Relaxed structures from a DFT study of a regular O atom near the interface of amorphous HfO2 on amorphous In2O3

They can include metastable forms and reference structures, such as a clean host or a free molecule. Learned potentials proposed many of the starting structures, and made any amorphous part.

A reaction's end (HHf40In52O158, charge +1), relaxed in r2SCAN:
251
Lattice="11 0 0 0 11 0 0 0 26.2338" pbc="T T T"
O 10.911 9.531 0.04
Hf 5.436 5.516 0.14
Hf 7.751 8.24 0.23
O 9.517 7.193 0.259
O 5.854 9.534 0.266
O 1.13 0.896 0.507
In 9.781 0.24 0.599
O 10.966 4.644 0.556
O 3.854 6.536 0.687
O 7.668 0.981 0.79
In 1.764 5.797 0.795
O 2.739 3.763 0.97
O 2.812 9.779 1.1
In 0.779 2.889 1.33
In 5.709 0.441 1.421
In 4.353 8.425 1.442
O 3.808 1.395 1.6
O 8.711 9.472 1.68
O 9.923 1.966 1.814
O 5.78 4.698 1.912
O 6.654 7.499 1.883
In 7.942 2.865 1.994
In 10.687 8.5 1.999
O 1.424 7.419 2.172
In 2.149 0.221 2.446
In 4.231 3.304 2.586
O 6.051 2.144 2.799
O 8.474 4.724 2.815
O 1.263 4.904 2.968
O 1.345 2.018 3.215
O 0.263 10.274 3.216
O 5.713 10.268 3.22
In 6.86 5.901 3.318
In 7.438 9.05 3.324
O 4.136 7.854 3.433
In 10.298 5.316 3.547
H 4.406 5.97 3.465
O 9.864 7.401 3.638
In 10.345 1.377 3.846
O 3.949 5.209 3.868
In 2.273 6.747 3.923
O 8.351 2.024 4.041
In 6.579 0.939 4.518
O 2.755 10.771 4.485
O 3.685 2.768 4.603
O 10.514 3.427 4.636
In 1.65 3.622 4.676
O 7.145 7.5 4.672
In 4.318 9.332 4.927
O 8.014 10.342 4.867
O 6.679 4.997 5.27
In 0.983 9.86 5.313
In 8.458 3.574 5.541
O 2.335 8.222 5.488
O 1.474 5.605 5.614
In 9.118 7.501 5.633
O 10.636 0.539 5.732
O 9.46 5.486 5.698
In 4.973 3.92 5.804
O 5.121 0.19 5.913
In 3.196 1.161 6.072
O 6.703 2.48 6.095
O 10.486 8.871 6.476
O 1.693 2.703 6.6
In 6.203 6.684 6.703
O 4.878 8.367 6.711
In 9 10.44 6.663
O 4.449 5.559 6.987
In 10.915 4.919 7.129
In 2.754 6.802 7.086
O 7.835 7.942 7.254
O 4.269 2.569 7.373
O 9.669 3.08 7.371
O 1.919 10.944 7.364
In 0.268 1.518 7.57
In 5.979 1.377 7.697
O 7.428 10.83 8.005
O 1.779 5.075 8.178
In 5.902 9.317 8.325
O 10.287 6.544 8.387
O 10.159 10.939 8.416
O 7.474 5.032 8.539
In 2.871 3.43 8.622
In 0.217 8.953 8.623
O 1.85 7.709 8.694
O 4.63 0.013 8.817
In 8.314 6.978 9.12
O 6.035 7.381 9.119
In 8.717 3.411 9.304
O 1.486 1.995 9.403
In 2.597 0.138 9.474
O 6.594 2.333 9.491
O 10.586 4.212 9.777
In 0.868 5.972 9.82
O 9.464 8.766 9.77
In 6.054 4.514 10.006
In 8.637 10.747 9.986
O 4.068 4.118 10.14
O 1.283 9.858 10.389
O 6.556 9.87 10.431
O 9.315 1.732 10.605
In 5.572 0.77 10.686
In 0.326 2.801 11.114
O 3.595 0.905 11.235
O 7.832 4.171 11.233
O 7.91 7.165 11.234
In 5.698 7.821 11.175
O 3.562 7.333 11.283
O 1.658 4.686 11.528
O 0.437 7.101 11.494
O 5.734 5.74 11.74
In 9.636 8.195 11.867
In 1.985 8.551 11.853
In 3.663 5.304 11.956
O 8.879 10.202 12.079
O 6.679 1.05 12.376
In 8.211 2.495 12.375
O 1.021 1.633 12.788
O 10.185 3.655 12.817
In 7.691 5.69 12.765
In 3.114 2.028 12.904
In 0.223 5.473 13.012
O 4.357 3.613 13.145
O 5.777 8.656 13.124
O 0.164 9.005 13.313
In 7.094 10.22 13.311
O 9.482 6.729 13.466
O 3.077 9.03 13.558
In 10.215 10.811 13.588
O 9.22 1.572 13.996
O 7.148 3.435 14.101
O 3.99 6.048 14.187
O 1.455 4.063 14.299
O 3.653 0.949 14.583
Hf 0.119 2.639 14.567
O 6.728 5.957 14.591
Hf 4.485 8.077 14.72
O 8.767 9.373 14.678
Hf 5.347 4.294 14.801
O 0.797 6.503 14.775
In 2.203 10.412 14.811
O 6.863 0.358 15.149
O 0.465 0.53 15.155
Hf 10.447 7.986 15.175
Hf 7.916 2.229 15.609
O 9.642 3.628 15.63
Hf 2.415 5.512 15.551
O 6.194 8.425 15.766
O 1.175 8.854 15.766
O 3.55 3.838 15.932
O 3.84 9.745 16.088
Hf 4.889 0.615 16.207
O 5.878 2.615 16.244
O 9.211 6.533 16.291
O 3.337 7.204 16.339
Hf 7.124 6.82 16.44
Hf 8.048 10.078 16.524
O 9.112 0.831 16.579
O 0.871 2.446 16.592
O 5.66 5.359 16.709
O 10.006 9.349 16.918
Hf 9.38 4.727 17.287
Hf 0.075 0.771 17.407
O 1.731 5.072 17.398
Hf 2.272 8.536 17.415
O 8.012 3.234 17.472
O 6.219 10.706 17.48
O 3.626 1.168 17.626
Hf 2.54 3.123 17.648
O 7.771 8.362 17.77
O 1.5 10.415 17.907
Hf 6.216 3.997 18.006
O 7.627 5.614 18.249
O 0.655 7.496 18.162
O 4.378 3.433 18.552
O 10.59 4.455 18.796
Hf 9.905 8.612 18.828
O 8.455 10.375 18.814
O 10.056 1.559 19.036
O 1.47 1.675 18.957
Hf 6.542 9.667 19.139
O 3.157 9.029 19.251
Hf 2.901 0.15 19.391
Hf 1.196 5.829 19.393
O 5.81 7.833 19.439
O 2.105 3.888 19.645
O 3.144 6.254 19.611
O 9.057 7.167 19.903
O 4.95 10.745 19.897
Hf 0.216 2.93 20.138
O 6.106 4.482 20.087
Hf 7.131 6.4 20.229
O 10.48 9.882 20.263
Hf 8.922 0.595 20.424
Hf 4.061 3.664 20.514
O 7.187 1.79 20.578
Hf 4.016 7.643 20.575
O 0.511 7.408 20.697
O 3.627 1.7 20.805
O 7.171 10.232 21.061
O 0.271 4.91 21.205
O 1.909 10.734 21.22
O 9.561 2.489 21.337
O 8.407 5.138 21.316
Hf 5.61 0.769 21.538
O 5.482 6.641 21.611
Hf 7.438 3.475 21.818
Hf 0.839 9.086 21.761
Hf 9.881 6.533 21.862
O 1.051 2.464 22.013
O 3.179 4.724 21.969
O 7.809 7.608 21.986
O 5.358 2.854 22.137
O 2.779 8.011 22.117
O 9.32 0.123 22.368
O 10.014 8.526 22.668
O 4.249 10.881 22.708
Hf 2.464 1.052 22.811
Hf 8.044 9.564 22.89
Hf 1.295 4.441 23.046
O 6.484 4.748 23.246
Hf 10.215 1.785 23.286
O 0.547 6.419 23.295
Hf 6.609 6.757 23.438
O 6.76 0.306 23.491
O 8.2 2.726 23.472
Hf 4.433 4.389 23.571
O 6.206 8.79 23.699
O 0.803 0.575 23.82
O 2.97 2.821 23.803
O 9.066 6.308 23.912
O 1.171 9.003 23.86
O 10.745 3.646 24.078
Hf 2.65 7.298 24.088
O 4.672 6.371 24.19
O 2.535 5.232 24.457
Hf 5.05 10.299 24.53
Hf 10.482 7.879 24.719
O 3.158 0.429 24.821
O 8.627 9.09 24.824
O 9.309 1.088 25.007
O 3.55 8.904 24.958
Hf 7.41 1.806 25.087
In 9.425 4.814 25.392
O 4.965 3.822 25.462
O 5.481 1.126 25.567
O 6.896 6.616 25.557
Hf 1.793 10.127 25.553
O 1.286 7.329 25.651
In 3.512 2.234 25.855
O 7.886 3.585 26.124

A reaction's end (HHf40In52O158, charge +1), relaxed in r2SCAN:
251
Lattice="11 0 0 0 11 0 0 0 26.2338" pbc="T T T"
O 10.898 9.476 0.023
Hf 5.491 5.523 0.232
Hf 7.704 8.177 0.169
O 5.85 9.495 0.248
O 9.511 7.157 0.265
O 10.986 4.564 0.398
O 3.827 6.494 0.547
In 9.857 0.22 0.594
O 1.089 0.823 0.564
In 1.78 5.701 0.57
O 7.737 0.857 0.753
O 2.726 3.686 0.99
O 2.81 9.666 1.126
In 5.723 0.362 1.376
In 0.771 2.903 1.403
In 4.344 8.304 1.459
O 3.791 1.288 1.595
O 6.429 7.259 1.595
O 8.661 9.313 1.68
O 9.926 1.954 1.869
In 10.672 8.293 1.9
In 7.955 2.799 2.005
O 5.584 4.644 2.022
O 1.459 7.24 2.079
In 2.145 0.137 2.445
O 6.101 2.048 2.651
In 4.197 3.113 2.667
O 1.012 4.722 2.893
O 8.318 4.641 3.005
O 0.162 10.19 3.079
In 6.702 5.943 3.236
O 5.591 10.172 3.213
O 1.384 1.921 3.276
In 7.475 9.233 3.347
O 4.202 7.506 3.44
In 10.181 5.296 3.676
In 2.301 6.43 3.777
O 10.108 7.411 3.821
In 10.332 1.289 3.851
O 8.268 1.844 4.079
O 3.453 4.513 4.181
O 7.276 7.534 4.394
O 2.634 10.521 4.518
In 6.278 0.953 4.554
O 4.3 2 4.637
O 10.444 3.316 4.714
In 1.563 3.558 4.655
In 4.186 9.044 4.875
H 5.12 5.973 5.005
In 0.738 9.514 5.031
O 7.772 10.395 5.026
O 5.892 5.423 5.241
O 2.192 7.993 5.302
In 8.493 3.314 5.56
O 1.151 5.539 5.557
O 10.685 0.417 5.702
O 9.094 5.352 5.698
In 8.935 7.429 5.693
In 4.691 3.702 5.836
In 3.162 0.846 6.14
O 6.614 2.595 6.168
O 5.073 10.738 6.167
O 1.807 2.525 6.444
O 10.331 8.836 6.489
O 4.568 7.957 6.678
In 8.973 10.489 6.677
In 2.529 6.704 7.002
In 10.706 4.907 7.065
O 7.542 7.854 7.203
O 4.112 5.197 7.272
O 9.626 3.021 7.441
In 5.9 6.391 7.36
In 0.328 1.522 7.546
O 4.179 2.342 7.47
O 1.872 10.863 7.628
In 5.991 1.409 7.836
In 5.694 9.381 7.902
O 1.537 5 8.135
O 7.375 10.809 8.06
O 10.057 6.461 8.291
O 10.099 0.063 8.408
In 2.928 3.587 8.589
O 7.222 5.152 8.615
O 1.665 7.672 8.605
In 0.353 9.251 8.611
O 4.688 10.986 8.999
In 8.262 7.161 9.108
O 5.887 7.683 9.14
O 1.485 2.134 9.372
In 8.655 3.447 9.36
In 2.644 0.317 9.629
O 6.622 2.381 9.58
In 0.687 6.041 9.738
O 9.537 8.841 9.707
O 10.434 4.316 9.903
In 8.6 10.789 10.011
O 4.02 4.174 10.206
In 6.011 4.448 10.229
O 1.329 9.958 10.459
O 9.308 1.782 10.639
O 6.663 9.987 10.812
In 5.572 0.792 10.86
In 0.328 2.871 11.092
O 7.894 7.285 11.192
In 5.653 7.991 11.203
O 3.597 1.112 11.344
O 7.826 4.247 11.301
O 3.543 7.413 11.265
O 1.63 4.735 11.503
O 0.425 7.143 11.456
O 5.714 5.883 11.752
In 9.659 8.258 11.837
In 1.971 8.582 11.894
In 3.625 5.409 11.985
O 9.018 10.278 12.071
In 8.271 2.576 12.446
O 6.721 1.181 12.493
O 0.954 1.59 12.741
In 7.655 5.842 12.761
O 10.215 3.674 12.853
In 3.037 2.217 13.043
In 0.209 5.502 12.966
O 4.437 3.694 13.116
O 5.823 8.682 13.2
In 7.189 10.258 13.245
O 0.198 9.037 13.298
In 10.481 10.983 13.342
O 9.48 6.776 13.417
O 3.117 9.07 13.564
O 9.269 1.568 14.022
O 7.2 3.504 14.165
O 1.579 3.954 14.216
O 3.963 6.086 14.165
O 3.651 1.009 14.608
Hf 0.121 2.657 14.609
O 6.691 6.035 14.585
O 0.774 6.448 14.747
Hf 4.519 8.098 14.737
O 8.746 9.306 14.676
Hf 5.384 4.327 14.81
In 2.246 10.431 14.844
O 6.895 0.365 15.147
O 0.503 0.549 15.139
Hf 10.439 8.037 15.142
Hf 2.421 5.517 15.531
Hf 7.937 2.221 15.618
O 9.682 3.655 15.642
O 1.2 8.832 15.732
O 6.179 8.438 15.849
O 3.582 3.862 15.925
O 3.867 9.756 16.091
Hf 4.927 0.629 16.201
O 5.899 2.616 16.254
O 9.229 6.547 16.272
O 3.344 7.188 16.342
Hf 7.147 6.842 16.451
Hf 8.08 10.082 16.487
O 9.136 0.842 16.589
O 0.889 2.455 16.601
O 5.695 5.364 16.712
O 10.048 9.383 16.898
Hf 9.4 4.75 17.29
Hf 0.09 0.764 17.399
O 1.736 5.065 17.377
Hf 2.272 8.524 17.401
O 8.043 3.243 17.47
O 6.253 10.727 17.479
O 3.661 1.179 17.626
Hf 2.569 3.126 17.647
O 7.835 8.373 17.766
O 1.532 10.42 17.869
Hf 6.242 3.993 18.004
O 0.659 7.491 18.143
O 7.651 5.621 18.246
O 4.399 3.451 18.551
O 10.609 4.453 18.793
Hf 9.911 8.617 18.803
O 8.481 10.38 18.813
O 1.495 1.672 18.949
O 10.082 1.553 19.035
Hf 6.57 9.669 19.119
O 3.164 9.033 19.222
Hf 2.924 0.151 19.371
Hf 1.212 5.824 19.376
O 5.839 7.83 19.389
O 2.129 3.888 19.639
O 3.158 6.254 19.583
O 9.081 7.166 19.895
O 4.963 10.72 19.897
Hf 0.24 2.922 20.13
O 6.139 4.464 20.084
Hf 7.155 6.395 20.211
O 10.508 9.879 20.24
Hf 8.942 0.591 20.418
Hf 4.088 3.666 20.518
Hf 4.035 7.654 20.525
O 7.205 1.782 20.579
O 0.536 7.396 20.672
O 3.667 1.698 20.78
O 7.183 10.225 21.052
O 0.292 4.898 21.191
O 1.935 10.738 21.209
O 9.58 2.48 21.333
O 8.43 5.126 21.299
Hf 5.621 0.765 21.523
O 5.49 6.633 21.543
Hf 0.86 9.083 21.728
Hf 7.459 3.468 21.817
Hf 9.912 6.516 21.834
O 1.088 2.45 21.994
O 3.203 4.717 21.987
O 7.813 7.593 21.974
O 5.376 2.84 22.14
O 2.807 8.031 22.071
O 9.336 0.105 22.359
O 10.027 8.51 22.637
O 4.266 10.902 22.721
Hf 2.476 1.042 22.818
Hf 8.056 9.544 22.868
Hf 1.321 4.429 23.026
O 6.486 4.743 23.213
O 0.627 6.43 23.242
Hf 10.242 1.767 23.27
Hf 6.551 6.76 23.381
O 6.79 0.291 23.505
O 8.215 2.734 23.493
Hf 4.458 4.366 23.598
O 6.199 8.789 23.678
O 0.822 0.575 23.822
O 2.997 2.802 23.81
O 1.174 9.016 23.819
O 9.168 6.28 23.886
O 10.749 3.638 24.001
Hf 2.656 7.288 24.026
O 4.628 6.382 24.072
O 2.51 5.213 24.506
Hf 5.05 10.287 24.526
Hf 10.486 7.858 24.677
O 8.62 9.036 24.795
O 3.154 0.405 24.864
O 3.549 8.894 24.916
O 9.368 1.087 25.003
Hf 7.449 1.746 25.084
In 9.398 4.739 25.313
O 6.933 6.534 25.438
O 4.973 3.854 25.499
O 5.498 1.122 25.57
O 1.291 7.373 25.605
Hf 1.805 10.059 25.557
In 3.538 2.225 25.867
O 7.881 3.543 26.164

A reaction's end (HHf40In52O158, charge +1), relaxed in r2SCAN:
251
Lattice="11 0 0 0 11 0 0 0 26.2338" pbc="T T T"
O 10.888 9.499 0.028
Hf 5.468 5.521 0.146
Hf 7.672 8.201 0.226
O 5.891 9.501 0.223
O 9.493 7.13 0.283
O 1.08 0.824 0.507
In 9.755 0.208 0.612
O 3.882 6.511 0.724
O 7.641 0.936 0.813
O 10.862 4.68 0.847
O 2.685 3.743 0.897
In 1.845 5.81 0.853
O 2.901 9.807 1.09
In 0.789 2.799 1.245
In 5.652 0.381 1.409
O 3.779 1.418 1.569
In 4.338 8.374 1.623
O 5.862 4.433 1.745
O 8.669 9.346 1.718
O 9.89 1.974 1.777
O 6.447 7.352 1.796
In 7.843 2.857 1.993
In 10.67 8.476 1.98
O 1.506 7.567 2.055
In 2.134 0.211 2.438
In 4.218 3.289 2.575
O 5.997 2.005 2.846
O 8.336 4.719 2.873
O 1.504 5.048 2.989
In 10.326 5.17 3.002
O 5.496 10.03 3.094
O 1.34 2.05 3.183
O 0.224 10.279 3.186
In 7.328 9.042 3.31
In 6.617 5.798 3.37
O 3.948 7.701 3.59
O 10.388 7.178 3.737
In 10.336 1.444 3.814
H 4.227 6.135 3.791
O 4.56 5.191 3.885
O 8.34 2.063 4.05
In 1.843 6.97 4.006
O 10.504 3.566 4.427
O 7.433 7.405 4.472
O 2.716 10.8 4.465
In 6.565 0.973 4.575
O 3.638 2.848 4.598
In 1.617 3.735 4.688
O 7.883 10.349 4.838
In 4.221 9.295 4.98
In 0.924 9.953 5.33
In 8.494 3.633 5.521
O 6.778 5.046 5.453
In 9.233 7.327 5.576
O 2.257 8.343 5.602
O 10.539 0.557 5.695
O 1.635 5.66 5.681
In 4.992 3.97 5.804
O 5.062 0.17 5.889
In 3.15 1.224 6.018
O 6.672 2.497 6.097
O 9.476 5.397 6.076
O 10.45 8.849 6.414
O 1.587 2.771 6.592
In 8.928 10.338 6.624
O 4.903 8.267 6.704
In 6.282 6.555 6.958
O 4.476 5.485 7.148
In 2.84 6.83 7.107
O 7.904 7.917 7.213
O 1.892 0.01 7.327
O 4.223 2.552 7.346
O 9.605 2.957 7.37
In 10.942 4.846 7.369
In 0.214 1.491 7.556
In 5.939 1.377 7.686
O 7.384 10.818 7.973
O 1.845 5.121 8.248
In 5.865 9.317 8.305
O 10.13 10.873 8.367
O 10.406 6.681 8.508
In 2.895 3.441 8.631
O 7.46 5.088 8.569
In 0.19 8.887 8.595
O 1.948 7.791 8.712
O 4.601 0.005 8.82
In 8.384 7.019 9.14
O 6.065 7.4 9.126
In 8.672 3.376 9.265
O 1.473 2.014 9.392
In 2.558 0.141 9.455
O 6.582 2.328 9.479
O 10.58 4.249 9.62
O 9.461 8.799 9.817
In 0.997 6.07 9.873
In 6.049 4.516 10.032
In 8.624 10.75 9.958
O 4.075 4.078 10.189
O 1.246 9.883 10.41
O 6.554 9.868 10.414
O 9.33 1.735 10.589
In 5.555 0.749 10.697
In 0.308 2.874 11.048
O 3.572 0.9 11.232
O 7.844 4.166 11.21
In 5.722 7.834 11.195
O 7.918 7.174 11.25
O 3.565 7.331 11.288
O 1.645 4.694 11.511
O 0.465 7.134 11.547
O 5.743 5.747 11.754
In 9.64 8.218 11.897
In 2.009 8.591 11.859
In 3.669 5.306 11.979
O 8.913 10.243 12.079
O 6.69 1.033 12.366
In 8.203 2.492 12.363
O 0.963 1.61 12.727
O 10.192 3.674 12.767
In 7.708 5.682 12.768
In 3.1 2.023 12.898
In 0.221 5.491 13.029
O 5.789 8.69 13.135
O 4.341 3.611 13.153
In 10.454 0.001 13.28
O 0.155 9.064 13.321
In 7.167 10.221 13.348
O 9.486 6.736 13.467
O 3.078 9.07 13.563
O 9.235 1.571 13.972
O 7.151 3.461 14.072
O 3.984 6.056 14.179
O 1.459 4.054 14.274
O 3.642 0.974 14.586
Hf 0.1 2.66 14.588
O 6.735 5.975 14.585
Hf 4.482 8.091 14.719
O 8.7 9.282 14.728
Hf 5.342 4.313 14.801
O 0.792 6.526 14.773
In 2.205 10.428 14.853
O 6.873 0.387 15.149
O 0.467 0.555 15.111
Hf 10.434 8.054 15.166
Hf 2.401 5.531 15.55
Hf 7.918 2.249 15.586
O 9.641 3.669 15.601
O 6.141 8.419 15.804
O 1.179 8.861 15.776
O 3.543 3.86 15.931
O 3.846 9.762 16.091
Hf 4.894 0.626 16.205
O 5.879 2.639 16.223
O 9.237 6.564 16.299
O 3.325 7.213 16.33
Hf 7.138 6.846 16.425
Hf 8.071 10.114 16.52
O 9.113 0.881 16.576
O 0.852 2.452 16.593
O 5.665 5.381 16.698
O 10.045 9.451 16.938
Hf 9.386 4.755 17.281
Hf 0.062 0.757 17.401
O 8.014 3.263 17.443
O 1.707 5.079 17.388
Hf 2.267 8.533 17.429
O 6.225 10.724 17.474
O 3.634 1.186 17.622
Hf 2.533 3.131 17.643
O 7.806 8.39 17.753
O 1.523 10.427 17.894
Hf 6.217 4.016 17.991
O 7.631 5.635 18.236
O 0.643 7.51 18.167
O 4.375 3.454 18.539
O 10.581 4.455 18.798
Hf 9.897 8.629 18.823
O 8.452 10.396 18.824
O 10.064 1.551 19.044
O 1.473 1.68 18.952
Hf 6.546 9.682 19.134
O 3.173 9.046 19.245
Hf 2.907 0.16 19.387
Hf 1.187 5.833 19.394
O 5.825 7.843 19.429
O 2.104 3.896 19.636
O 3.128 6.285 19.579
O 9.058 7.175 19.898
O 4.96 10.759 19.898
Hf 0.218 2.931 20.137
O 6.118 4.48 20.073
Hf 7.14 6.399 20.22
O 10.475 9.879 20.272
Hf 8.929 0.594 20.438
Hf 4.067 3.656 20.505
O 7.198 1.784 20.585
Hf 4.018 7.654 20.561
O 0.511 7.408 20.699
O 3.62 1.702 20.805
O 7.177 10.224 21.068
O 0.266 4.9 21.204
O 1.907 10.73 21.216
O 9.568 2.49 21.35
O 8.42 5.133 21.299
Hf 5.618 0.766 21.549
O 5.477 6.637 21.588
Hf 7.453 3.473 21.815
Hf 0.839 9.082 21.77
O 3.174 4.724 21.947
Hf 9.892 6.527 21.858
O 1.038 2.468 22.029
O 7.819 7.597 21.99
O 5.368 2.853 22.123
O 2.78 8.02 22.104
O 9.325 0.124 22.385
O 10.014 8.522 22.68
O 4.25 10.887 22.715
Hf 2.463 1.044 22.809
Hf 8.046 9.56 22.896
Hf 1.301 4.43 23.05
O 6.492 4.755 23.21
Hf 10.216 1.788 23.305
O 0.59 6.416 23.256
Hf 6.588 6.762 23.413
O 6.765 0.297 23.498
O 8.207 2.717 23.478
Hf 4.444 4.398 23.547
O 6.186 8.788 23.665
O 0.798 0.563 23.815
O 2.992 2.812 23.775
O 9.136 6.281 23.914
O 1.162 8.978 23.879
Hf 2.633 7.276 24.069
O 10.792 3.639 24.192
O 4.668 6.383 24.174
O 2.555 5.213 24.44
Hf 5.039 10.267 24.54
Hf 10.472 7.856 24.728
O 3.142 0.425 24.827
O 8.589 9.031 24.836
O 3.528 8.892 24.934
O 9.303 1.046 25.01
Hf 7.418 1.781 25.088
O 4.983 3.837 25.419
In 9.425 4.847 25.46
O 6.944 6.561 25.5
O 5.478 1.111 25.569
O 1.258 7.235 25.636
Hf 1.805 10.104 25.559
In 3.568 2.248 25.812
O 7.937 3.541 26.116

A reaction's end (HHf40In52O158, charge +1), relaxed in r2SCAN:
251
Lattice="11 0 0 0 11 0 0 0 26.2338" pbc="T T T"
O 7.707 3.685 0.004
O 10.858 9.392 0.02
O 9.465 6.931 0.13
Hf 7.757 8.054 0.238
Hf 5.825 5.287 0.34
O 5.755 9.348 0.302
O 4.093 6.263 0.396
O 0.987 0.74 0.539
In 1.989 5.557 0.524
In 9.697 0.09 0.627
O 7.663 0.861 0.727
O 10.82 4.499 0.686
O 2.653 3.56 0.925
O 2.676 9.71 1.06
In 4.086 8.169 1.209
In 0.755 2.688 1.307
In 5.716 0.208 1.448
O 3.771 1.235 1.614
O 6.772 6.892 1.56
O 8.64 9.333 1.644
In 0.269 8.37 1.826
O 9.875 1.837 1.887
O 2.074 7.281 1.929
In 7.879 2.744 2.043
O 5.499 4.534 2.172
In 2.155 0.142 2.492
O 6.069 1.917 2.647
In 10.204 5.113 2.677
In 4.159 3.018 2.766
O 1.287 4.936 2.896
O 8.222 4.633 2.982
O 10.311 7.138 3.199
O 0.42 10.016 3.186
O 1.355 1.979 3.28
O 4.585 7.473 3.293
O 5.815 10.11 3.324
In 6.523 5.986 3.385
In 7.724 9.152 3.474
In 2.704 6.432 3.707
In 10.284 1.425 3.945
O 8.253 1.967 4.078
O 3.435 4.531 4.343
O 10.334 3.58 4.406
O 7.807 7.382 4.498
O 2.915 10.549 4.464
In 6.397 0.969 4.604
O 4.397 2.106 4.671
In 1.403 3.771 4.705
In 4.487 9.064 4.798
O 7.981 10.471 4.997
In 10.033 7.029 5.237
O 6.421 5.068 5.257
O 2.496 7.931 5.256
In 1.116 9.753 5.277
In 8.364 3.649 5.37
O 10.687 0.375 5.656
O 0.738 5.719 5.769
In 4.84 3.858 5.872
In 3.272 1.002 6.077
O 6.69 2.56 6.177
O 8.965 5.528 6.199
O 5.21 10.859 6.177
O 10.665 8.674 6.34
O 1.718 2.556 6.369
O 5.328 7.95 6.379
In 7.082 6.654 6.478
In 8.991 10.121 6.727
H 4.662 6.403 6.83
O 4.124 5.592 7.011
In 2.279 6.642 6.968
O 9.601 2.949 7.346
O 1.969 10.848 7.33
O 7.983 8.298 7.391
In 0.261 1.434 7.457
O 4.208 2.519 7.452
In 10.57 4.862 7.503
In 6.01 1.384 7.741
In 5.91 9.317 7.938
O 1.627 4.941 8.187
O 7.455 10.884 8.15
O 10.201 10.819 8.347
O 7.439 5.243 8.531
O 10.267 6.689 8.6
In 2.847 3.402 8.727
O 1.849 7.669 8.669
In 0.207 8.91 8.718
O 4.691 10.945 8.888
O 6.046 7.677 9.206
O 1.41 1.955 9.32
In 8.579 3.373 9.285
In 8.259 7.191 9.253
In 2.63 0.12 9.448
O 6.551 2.484 9.471
O 10.472 4.225 9.701
In 0.921 6.001 9.885
O 9.486 8.869 9.932
In 6.027 4.701 9.999
In 8.612 10.784 10.033
O 4.049 4.267 10.121
O 1.335 9.85 10.387
O 9.267 1.766 10.598
In 5.55 0.903 10.694
O 6.569 10.059 10.868
O 3.552 1.133 11.123
In 0.264 2.796 11.063
O 7.795 4.277 11.212
In 5.607 7.993 11.211
O 7.853 7.302 11.341
O 3.48 7.378 11.301
O 1.62 4.675 11.489
O 0.399 7.117 11.547
O 5.691 5.871 11.738
In 1.92 8.582 11.934
In 3.635 5.373 11.979
In 9.602 8.261 11.989
O 8.877 10.31 12.169
O 6.554 1.328 12.433
In 8.196 2.614 12.387
O 1.018 1.71 12.773
O 10.16 3.678 12.77
In 7.62 5.782 12.79
In 3.088 2.104 12.895
In 0.179 5.491 13.024
O 4.334 3.687 13.144
In 6.948 10.369 13.112
O 5.739 8.692 13.214
O 0.141 9.043 13.355
O 9.452 6.728 13.519
O 3.067 9.072 13.581
In 10.096 10.8 13.752
O 9.192 1.645 14.001
O 7.149 3.564 14.135
O 3.945 6.085 14.199
O 1.421 4.105 14.289
O 3.641 0.982 14.549
Hf 0.098 2.662 14.556
O 6.643 6.061 14.609
O 8.767 9.31 14.733
Hf 5.312 4.349 14.812
O 0.787 6.539 14.771
Hf 4.477 8.11 14.758
In 2.18 10.459 14.802
O 6.842 0.365 15.1
O 0.446 0.571 15.156
Hf 10.43 7.989 15.229
Hf 7.88 2.261 15.589
O 9.629 3.666 15.622
Hf 2.384 5.541 15.555
O 1.15 8.904 15.765
O 3.513 3.862 15.935
O 6.143 8.462 15.868
O 3.804 9.781 16.092
Hf 4.867 0.637 16.186
O 5.841 2.632 16.224
O 9.194 6.553 16.324
O 3.302 7.219 16.366
Hf 7.094 6.851 16.465
Hf 8.012 10.098 16.502
O 9.072 0.861 16.551
O 0.834 2.456 16.595
O 5.626 5.375 16.723
O 10.018 9.473 16.958
Hf 9.353 4.733 17.285
Hf 0.021 0.771 17.414
O 1.673 5.077 17.39
Hf 2.234 8.566 17.404
O 7.98 3.244 17.459
O 6.201 10.756 17.473
O 3.592 1.187 17.608
Hf 2.501 3.135 17.645
O 7.811 8.397 17.769
O 1.467 10.445 17.921
Hf 6.178 3.991 17.998
O 0.605 7.51 18.113
O 7.593 5.618 18.24
O 4.34 3.432 18.558
O 10.552 4.452 18.805
Hf 9.871 8.638 18.819
O 8.417 10.418 18.834
O 1.438 1.696 18.967
O 10.018 1.572 19.055
Hf 6.518 9.707 19.132
O 3.146 9.079 19.211
Hf 2.873 0.182 19.377
Hf 1.16 5.833 19.356
O 5.795 7.867 19.357
O 2.077 3.907 19.649
O 3.094 6.289 19.557
O 9.018 7.184 19.893
O 4.931 10.781 19.901
Hf 0.184 2.937 20.146
O 6.085 4.45 20.076
Hf 7.101 6.396 20.185
O 10.443 9.9 20.27
Hf 8.904 0.594 20.456
Hf 4.043 3.674 20.525
Hf 3.979 7.681 20.498
O 7.177 1.795 20.626
O 0.475 7.414 20.636
O 3.598 1.713 20.826
O 7.144 10.237 21.084
O 0.232 4.891 21.21
O 8.383 5.115 21.248
O 1.878 10.748 21.217
O 9.546 2.478 21.386
O 5.433 6.632 21.447
Hf 5.591 0.777 21.549
Hf 0.807 9.082 21.728
Hf 7.417 3.489 21.848
Hf 9.86 6.501 21.799
O 1.025 2.458 22.034
O 3.134 4.698 21.992
O 7.754 7.578 21.987
O 2.743 8.076 22.042
O 5.338 2.845 22.159
O 9.304 0.109 22.412
O 9.984 8.483 22.624
O 4.238 10.89 22.734
Hf 2.456 1.057 22.803
Hf 8.04 9.522 22.89
Hf 1.283 4.41 23.037
O 6.417 4.789 23.183
O 0.667 6.44 23.196
Hf 10.201 1.779 23.32
Hf 6.388 6.814 23.333
O 6.765 0.331 23.55
O 8.196 2.806 23.559
Hf 4.407 4.382 23.613
O 6.137 8.845 23.623
O 0.797 0.563 23.846
O 2.976 2.795 23.81
O 9.237 6.192 23.815
O 4.459 6.444 23.827
O 1.109 8.98 23.843
Hf 2.568 7.276 23.991
O 10.776 3.623 24.155
O 2.479 5.175 24.542
Hf 4.997 10.254 24.549
Hf 10.445 7.768 24.657
O 3.132 0.418 24.836
O 8.598 8.968 24.8
O 3.462 8.868 24.957
O 9.312 1.101 25.051
Hf 7.375 1.733 25.083
O 6.841 6.566 25.323
In 9.344 4.77 25.361
O 5.029 3.779 25.458
Hf 1.711 10.152 25.477
O 5.464 1.024 25.629
O 1.21 7.206 25.658
In 3.615 2.189 25.861
